Relaxed structures: GaN/In0.375Al0.625N on ZnO(0001)

Each layer is strained to the substrate's lattice, and an alloy is one quasirandom cell.

A superlattice of the two layers (Al16Ga24In8N48), relaxed in r2SCAN:
96
Lattice="6.456 0 0 -3.228 5.5911 0 0 0 31.3723" pbc="T T T"
N -0.02 1.83 0.541
N 3.216 1.858 0.51
N -1.651 4.648 0.555
N 1.602 4.646 0.773
Ga 1.602 0.922 1.191
Ga 4.821 0.944 1.244
Ga -0.042 3.695 1.221
Ga 3.23 3.697 1.256
N 1.607 0.923 3.167
N 4.828 0.936 3.201
N -0.024 3.708 3.188
N 3.228 3.706 3.209
Ga 3.214 1.85 3.831
Ga -0.006 1.852 3.818
Ga 1.6 4.647 3.794
Ga -1.622 4.652 3.818
N -0.003 1.855 5.78
N 3.219 1.854 5.79
N -1.619 4.655 5.78
N 1.607 4.652 5.767
Ga 1.607 0.924 6.414
Ga 4.838 0.921 6.402
Ga -0.004 3.721 6.401
Ga 3.22 3.724 6.4
N 1.612 0.927 8.375
N 4.844 0.926 8.367
N 0 3.724 8.366
N 3.227 3.727 8.366
Ga -0.001 1.863 8.997
Ga 3.23 1.862 8.985
Ga -1.612 4.653 8.997
Ga 1.613 4.655 8.997
N 3.235 1.865 10.944
N 0.004 1.868 10.962
N -1.606 4.656 10.963
N 1.617 4.659 10.962
Ga 1.626 0.936 11.57
Ga 4.842 0.935 11.58
Ga 0.008 3.729 11.602
Ga 3.233 3.722 11.581
N 1.636 0.943 13.523
N 4.842 0.941 13.539
N 3.237 3.721 13.54
N 0.013 3.733 13.585
Ga 0.016 1.84 14.16
Ga 3.234 1.865 14.2
Ga -1.625 4.684 14.159
Ga 1.649 4.679 14.179
N 0.024 1.715 16.103
N 1.764 4.747 16.143
N -1.729 4.756 16.102
N 3.236 1.867 16.193
Al 4.879 0.954 16.748
In 0.002 3.728 16.727
Al 3.265 3.748 16.739
Al 1.608 0.93 16.774
N 3.378 3.684 18.634
N 1.614 0.935 18.723
N 4.88 1.083 18.65
N -0.103 3.667 18.833
Al 3.26 1.887 19.242
Al 0.001 1.888 19.369
Al -1.598 4.65 19.351
In 1.653 4.674 19.389
N 3.241 1.893 21.104
N 0 2.02 21.299
N -1.496 4.587 21.259
N 1.511 4.589 21.507
In 1.646 0.94 22.035
Al -0.021 3.747 22.046
In 4.817 0.975 22.113
In 3.27 3.701 22.155
N -0.024 3.879 24.042
N 1.757 0.869 24.195
N 4.693 0.879 24.257
N 3.225 3.712 24.329
In 0.01 1.881 24.807
Al -1.611 4.679 24.799
Al 1.591 4.671 24.798
Al 3.215 1.849 24.889
N -1.733 4.743 26.697
N 1.72 4.727 26.725
N 3.21 1.851 26.808
N 0.007 1.71 26.922
Al 3.241 3.732 27.347
Al 1.612 0.907 27.447
Al 4.832 0.93 27.409
In -0.024 3.745 27.446
N 4.827 1.056 29.307
N 3.359 3.65 29.265
N 1.617 0.906 29.387
N -0.132 3.647 29.549
Al 3.235 1.863 29.948
Al -0.023 1.832 29.996
Al -1.64 4.641 30.02
In 1.649 4.657 30.033
